Relaxed structures from a DFT study of the aqueous oxidation of the Ge-Sn bond of Ge(OH)3-SnH3 (a cluster model of GeSn) by H2O2; 3 further explicit waters, multistep oxidation

They can include metastable forms and fragments. Learned potentials proposed many of the starting structures.

The reactants' complex (1 Ge, 14 H, 8 O and 1 Sn atoms, singlet), relaxed in B3LYP-D4 in a continuum of water:
24
pbc="F F F"
O -0.369 0.685 -2.429
Ge -0.965 -0.019 -0.856
O -0.433 1.103 0.469
O 0.141 -1.435 -0.823
Sn -3.548 -0.432 -0.659
O 2.314 -1.194 1.993
O 1.063 -1.87 1.759
O -0.689 -0.185 2.877
O 2.355 1.017 -2.308
O 2.311 1.002 0.393
H -0.921 1.417 -2.75
H 0.554 1.182 0.488
H 0.472 -1.624 0.087
H -3.846 -0.913 0.952
H -3.968 -1.658 -1.769
H -4.336 1.037 -1.027
H 0.402 -1.318 2.271
H 2.304 -0.439 1.344
H -1.583 -0.551 2.96
H -0.707 0.358 2.049
H 1.381 0.907 -2.44
H 2.754 0.231 -2.711
H 2.438 0.986 -0.594
H 2.874 1.717 0.725

The products' complex (1 Ge, 14 H, 8 O and 1 Sn atoms, singlet), relaxed in B3LYP-D4 in a continuum of water:
24
pbc="F F F"
O -0.589 2.294 -0.391
Ge 1.028 1.57 -0.52
O 1.387 0.96 -2.144
O 2.219 2.881 -0.332
Sn 1.084 0.376 2.717
O 1.252 0.284 0.669
O 0.259 -2.081 -0.141
O -0.457 -1.036 -2.549
O -2.38 0.365 -1.029
O -2.144 -1.452 1.076
H -1.295 1.617 -0.592
H 0.758 0.241 -2.404
H 2.233 3.243 0.569
H 1.752 -1.127 3.148
H -0.589 0.529 3.006
H 2.005 1.742 3.152
H 0.729 -1.256 0.157
H 0.853 -2.821 0.054
H -0.185 -1.605 -1.788
H -0.513 -1.616 -3.322
H -2.387 -0.243 -0.252
H -1.833 -0.113 -1.689
H -1.288 -1.792 0.725
H -1.899 -0.962 1.877

An intermediate (1 Ge, 14 H, 8 O and 1 Sn atoms, singlet), relaxed in B3LYP-D4 in a continuum of water:
24
pbc="F F F"
O -0.707 -1.962 2.168
Ge 0.554 -1.921 0.77
O -0.817 -1.594 -0.488
O 0.903 0.128 1.094
Sn 2.785 -0.342 -2.409
O 2.019 1.106 -1.107
O 1.039 1.875 -1.85
O -1.262 1.626 1.495
O -2.72 -0.308 2.799
O -1.556 0.959 -1.158
H -0.295 -2.283 2.986
H -0.512 -1.895 -1.359
H 1.316 0.536 0.276
H 3.875 -1.097 -1.347
H 3.46 0.6 -3.654
H 1.412 -1.246 -2.845
H -1.872 1.019 1.982
H 1.349 2.789 -1.718
H 0.092 0.688 1.306
H -1.51 1.513 0.545
H -3.511 -0.588 2.314
H -2.017 -0.97 2.556
H -1.328 0.025 -0.918
H -0.698 1.34 -1.438

An intermediate (1 Ge, 14 H, 8 O and 1 Sn atoms, singlet), relaxed in B3LYP-D4 in a continuum of water:
24
pbc="F F F"
O -1.32 0.767 0.708
Ge 0.939 0.46 0.225
O 1.059 0.996 1.963
O 0.565 -1.33 0.212
Sn 0.535 1.962 -1.895
O 3.457 -0.445 1.032
O 2.798 0.22 -0.081
O -0.56 -1.811 -2.283
O -1.069 -0.04 3.376
O -2.724 -0.426 -1.284
H -1.892 0.307 0.038
H 1.96 0.814 2.279
H -0.23 -1.528 0.733
H 0.779 0.954 -3.254
H -1.06 2.563 -1.851
H 1.681 3.229 -1.861
H 3.332 -1.389 0.826
H -0.194 0.271 3.045
H -0.066 -1.718 -1.435
H -2.01 -0.965 -1.708
H -0.106 -1.209 -2.894
H -0.955 -0.991 3.528
H -3.397 -1.067 -1.009
H -1.524 0.377 1.586
